Relaxed point defects in Mg4CdSe5 (P3m1)

Each is one defect in a periodic cell, named by the atoms that it adds and removes. Nearby atoms may have rearranged, and its site needn't be the most stable one. Unless it was free, the lattice is the bulk crystal's, which may come from another functional.

K in place of one Cd atom (Cd7KMg32Se40, charge -1), relaxed in r2SCAN+rVV10:
80
Lattice="8.4631 0 0 4.2316 7.3293 0 0 0 34.205" pbc="T T T"
Mg 4.247 0.034 0.023
Mg 8.483 0.057 0.037
Mg 6.365 3.724 0.02
Mg 10.598 3.716 -0.001
Se 4.254 2.488 0.831
Se 8.487 2.507 0.846
Se 10.604 6.156 0.848
Se 6.366 6.163 0.864
Mg 4.223 2.441 3.388
Mg 8.461 2.455 3.4
Mg 6.345 6.116 3.417
Mg 10.57 6.109 3.402
Se 4.225 0.001 4.234
Se 8.448 0.004 4.206
Se 6.332 3.661 4.206
Se 10.574 3.662 4.219
Mg 0.015 0.009 6.767
Mg 4.252 0.013 6.809
Mg 2.14 3.676 6.785
Mg 6.359 3.676 6.768
Se 8.482 2.457 7.549
Se 4.258 2.466 7.586
Se 6.36 6.118 7.565
Se 10.612 6.119 7.579
Mg 8.452 2.409 10.117
Mg 6.319 6.062 10.143
Mg 4.231 2.429 10.168
Mg 10.595 6.067 10.16
Se 8.446 7.283 10.828
Se 6.355 3.622 10.947
Se 10.549 3.615 10.92
Se 4.224 7.309 10.946
Mg 8.458 7.266 13.392
Mg 0.011 0.01 13.549
Mg 10.52 3.575 13.522
Mg 6.416 3.582 13.552
Se 4.239 2.368 14.144
Se 6.376 6.066 14.216
Se 10.567 6.066 14.158
Se 8.476 2.386 14.476
Mg 4.195 2.271 16.708
Mg 10.501 6.01 16.723
Mg 6.353 6.004 16.779
Mg 8.421 2.286 17.343
Se 2.168 3.586 17.458
Se 6.2 3.576 17.489
Se 4.182 7.046 17.529
Se 8.431 7.21 17.67
Mg 2.208 3.557 20.008
Se 8.445 2.277 20.142
Mg 6.209 3.546 20.064
Mg 4.203 7.056 20.137
Mg 8.436 7.187 20.306
Se 4.191 2.32 21.093
Se 6.327 5.923 21.067
Se 10.554 5.918 21.105
K 8.676 3.494 22.926
Cd 4.232 2.391 23.845
Cd 6.006 6.084 23.889
Cd 10.785 6.247 23.883
Se 8.458 0.573 24.501
Se 8.419 7.211 24.629
Se 6.342 3.647 24.733
Se 2.383 3.858 24.902
Mg 8.461 0.236 27.045
Mg 4.239 0.077 27.18
Mg 6.312 3.798 27.231
Mg 2.209 3.818 27.373
Se 6.298 6.275 27.99
Se 4.283 2.488 28.129
Se 8.483 2.636 28.054
Se 10.64 6.306 28.057
Cd 6.278 6.16 30.609
Cd 4.216 2.44 30.739
Cd 8.422 2.496 30.652
Cd 10.575 6.183 30.669
Se 8.459 0.083 31.699
Se 6.332 3.747 31.681
Se 10.569 3.734 31.661
Se 8.431 7.326 31.689

K in place of one Cd atom (Cd7KMg32Se40, charge +1), relaxed in r2SCAN+rVV10:
80
Lattice="8.4631 0 0 4.2316 7.3293 0 0 0 34.205" pbc="T T T"
Mg 4.176 0.123 0.107
Mg 10.662 3.842 0.324
Mg 4.279 7.128 0.347
Se 8.628 2.346 0.653
Se 4.296 2.546 0.884
Se 6.476 5.99 0.858
Se 10.481 6.27 0.998
Mg 8.522 2.394 3.321
Mg 4.262 2.478 3.481
Mg 6.415 6.031 3.465
Mg 10.532 6.166 3.59
Se 10.566 3.674 4.149
Se 4.285 7.292 4.127
Se 6.432 3.587 4.184
Se 4.18 0.053 4.254
Mg 0.056 0.009 6.747
Mg 4.238 0.046 6.84
Mg 2.128 3.683 6.761
Mg 6.412 3.654 6.788
Se 8.519 2.434 7.546
Se 4.261 2.504 7.53
Se 6.38 6.102 7.535
Se 10.618 6.142 7.488
Mg 8.474 2.428 10.135
Mg 4.23 2.457 10.123
Mg 6.346 6.094 10.126
Mg 10.586 6.109 10.092
Se 6.352 3.648 10.894
Se 10.572 3.671 10.889
Se 4.228 7.31 10.895
Se 8.461 7.327 10.862
Mg 0.015 0.006 13.475
Mg 4.247 0.013 13.45
Mg 2.131 3.683 13.472
Mg 6.365 3.672 13.474
Se 4.249 2.457 14.255
Se 8.487 2.455 14.259
Se 6.372 6.122 14.256
Se 10.593 6.129 14.261
Mg 4.209 2.431 16.826
Mg 8.445 2.428 16.827
Mg 6.329 6.093 16.825
Mg 10.555 6.098 16.828
Se 6.322 3.644 17.632
Se 10.551 3.651 17.635
Se 8.434 7.315 17.636
Se 12.669 7.309 17.634
Mg 4.215 0.018 20.192
Mg 8.451 0.013 20.191
Mg 6.34 3.673 20.19
Mg 10.561 3.685 20.192
Se 4.219 2.467 20.994
Se 8.458 2.457 21.007
Se 6.339 6.122 20.997
Se 10.566 6.135 21.007
Cd 4.131 2.446 23.614
Cd 8.379 2.41 23.636
Cd 6.248 6.072 23.617
Cd 10.473 6.108 23.632
Se 4.127 0.016 24.629
Se 6.272 3.648 24.632
Se 10.498 3.681 24.635
Se 12.623 7.311 24.65
Mg 4.097 0.121 27.153
Mg 8.409 0.192 27.177
Mg 6.317 3.708 27.165
Mg 10.4 3.738 27.166
Se 10.483 6.257 27.949
Se 4.114 2.577 28.015
Se 8.379 2.554 28.099
Se 6.259 6.176 28.069
Cd 10.035 6.523 30.435
Cd 4.428 2.609 30.594
Cd 6.418 5.609 30.606
K 9.365 1.804 30.963
Se 6.695 3.255 31.65
Se 3.793 0.228 31.715
Se 2.605 4.391 31.847
Se 4.037 6.307 31.924
Mg 6.442 3.586 34.17

K in place of one Cd atom (Cd17KMg72Se90, atomic moments summing to 0.7 μB), relaxed in r2SCAN+rVV10:
180
Lattice="12.6947 0 0 6.3473 10.9939 0 0 0 34.205" pbc="T T T"
Mg 4.228 0.041 0.041
Mg 8.46 0.04 0.041
Mg 12.69 0.071 0.017
Mg 10.577 3.722 0.018
Mg 14.804 3.72 0.018
Mg 8.45 7.392 0.025
Mg 12.692 7.384 0.043
Mg 16.932 7.391 0.03
Mg 6.342 3.724 0.064
Se 4.222 2.49 0.82
Se 8.467 2.491 0.817
Se 12.692 2.508 0.823
Se 6.347 6.17 0.839
Se 10.568 6.165 0.816
Se 14.817 6.163 0.818
Se 8.45 9.833 0.825
Se 12.693 9.823 0.842
Se 16.935 9.832 0.826
Mg 4.225 2.463 3.392
Mg 8.464 2.464 3.389
Mg 12.692 2.469 3.392
Mg 6.345 6.134 3.407
Mg 10.573 6.131 3.387
Mg 14.812 6.128 3.389
Mg 8.457 9.798 3.395
Mg 12.693 9.794 3.41
Mg 16.928 9.798 3.396
Se 4.225 0.02 4.197
Se 8.462 0.021 4.196
Se 12.691 0.025 4.198
Se 6.343 3.68 4.187
Se 10.575 3.686 4.191
Se 14.806 3.685 4.194
Se 12.692 7.342 4.189
Se 8.462 7.353 4.195
Se 16.919 7.352 4.196
Mg 2.12 3.659 6.762
Mg 6.351 3.657 6.755
Mg 10.584 3.66 6.759
Mg 4.233 7.327 6.764
Mg 8.47 7.327 6.763
Mg 12.7 7.32 6.758
Mg 6.352 10.993 6.765
Mg 10.581 10.99 6.766
Mg 14.818 10.992 6.764
Se 6.353 6.102 7.546
Se 12.702 9.766 7.547
Se 4.237 2.44 7.561
Se 8.469 2.441 7.561
Se 12.7 2.441 7.564
Se 10.585 6.101 7.558
Se 14.817 6.101 7.56
Se 8.467 9.769 7.563
Se 16.935 9.769 7.562
Mg 4.228 2.405 10.126
Mg 8.464 2.407 10.125
Mg 12.695 2.404 10.13
Mg 6.348 6.068 10.108
Mg 10.579 6.063 10.122
Mg 14.812 6.063 10.124
Mg 8.46 9.736 10.127
Mg 12.696 9.732 10.11
Mg 16.931 9.737 10.127
Se 2.113 3.621 10.932
Se 6.344 3.628 10.916
Se 10.578 3.622 10.93
Se 4.234 7.287 10.911
Se 8.46 7.286 10.913
Se 12.693 7.288 10.91
Se 10.581 10.95 10.915
Se 6.347 10.955 10.936
Se 14.807 10.951 10.914
Mg 2.112 3.602 13.502
Mg 6.347 3.614 13.478
Mg 10.586 3.603 13.499
Mg 4.241 7.272 13.473
Mg 8.462 7.271 13.474
Mg 12.697 7.273 13.47
Mg 6.352 10.947 13.505
Mg 10.586 10.93 13.476
Mg 14.808 10.93 13.476
Se 4.242 2.379 14.275
Se 8.458 2.38 14.269
Se 12.697 2.391 14.318
Se 6.353 6.054 14.293
Se 10.583 6.06 14.275
Se 14.816 6.061 14.272
Se 8.474 9.711 14.279
Se 12.698 9.71 14.287
Se 16.924 9.712 14.274
Mg 4.242 2.366 16.837
Mg 8.433 2.363 16.829
Mg 10.559 6.059 16.836
Mg 14.807 6.058 16.833
Mg 8.465 9.695 16.842
Mg 16.907 9.691 16.838
Mg 12.686 2.379 16.908
Mg 6.34 6.05 16.861
Mg 12.681 9.687 16.852
Se 2.141 3.616 17.603
Se 10.531 3.612 17.597
Se 6.336 10.894 17.595
Se 6.338 3.604 17.659
Se 12.681 7.245 17.679
Se 4.22 7.259 17.682
Se 8.451 7.263 17.688
Se 10.574 10.919 17.663
Se 14.791 10.915 17.653
Mg 2.086 3.585 20.16
Mg 6.335 3.625 20.224
Mg 10.588 3.574 20.152
Mg 6.337 10.946 20.159
Mg 10.56 10.906 20.233
Mg 14.795 10.908 20.222
Mg 12.676 7.246 20.252
Mg 4.219 7.283 20.257
Mg 8.448 7.278 20.264
Se 12.688 2.371 20.831
Se 4.227 2.377 20.985
Se 8.444 2.374 20.987
Se 8.435 9.73 21.042
Se 16.929 9.734 21.028
Se 10.559 6.018 21.066
Se 14.804 6.029 21.062
Se 6.331 6.053 21.071
Se 12.68 9.689 21.052
Cd 4.282 2.309 23.597
Cd 8.36 2.259 23.605
K 12.635 3.567 23.67
Cd 6.317 6.175 23.734
Cd 10.307 6.268 23.696
Cd 14.993 6.279 23.694
Cd 12.657 9.616 23.702
Cd 17.093 10.031 23.669
Cd 8.243 10.072 23.682
Se 12.648 0.532 24.596
Se 6.339 3.7 24.674
Se 12.66 7.131 24.655
Se 8.314 7.618 24.672
Se 17.009 7.594 24.672
Se 10.586 10.932 24.662
Se 14.767 10.897 24.655
Se 2.74 3.954 24.865
Se 9.848 3.963 24.89
Mg 12.675 0.168 27.118
Mg 4.212 0.058 27.243
Mg 8.445 0.054 27.236
Mg 12.671 7.365 27.249
Mg 8.419 7.456 27.245
Mg 16.928 7.455 27.246
Mg 6.335 3.715 27.278
Mg 2.216 3.791 27.362
Mg 10.447 3.784 27.377
Se 12.68 2.631 27.956
Se 6.327 6.176 28.014
Se 12.677 9.815 28.008
Se 8.403 9.907 28.014
Se 16.953 9.908 28.014
Se 4.262 2.468 28.119
Se 8.403 2.458 28.125
Se 10.527 6.246 28.076
Se 14.824 6.249 28.076
Cd 12.673 2.559 30.621
Cd 6.326 6.177 30.665
Cd 10.535 6.206 30.732
Cd 14.815 6.205 30.73
Cd 12.675 9.816 30.666
Cd 8.416 9.875 30.666
Cd 16.934 9.87 30.663
Cd 4.233 2.477 30.765
Cd 8.409 2.478 30.775
Se 12.676 0.134 31.645
Se 10.555 3.74 31.645
Se 14.797 3.742 31.647
Se 4.219 0.025 31.676
Se 8.446 0.023 31.675
Se 6.324 3.764 31.702
Se 8.416 7.436 31.656
Se 12.678 7.393 31.679
Se 16.938 7.435 31.662
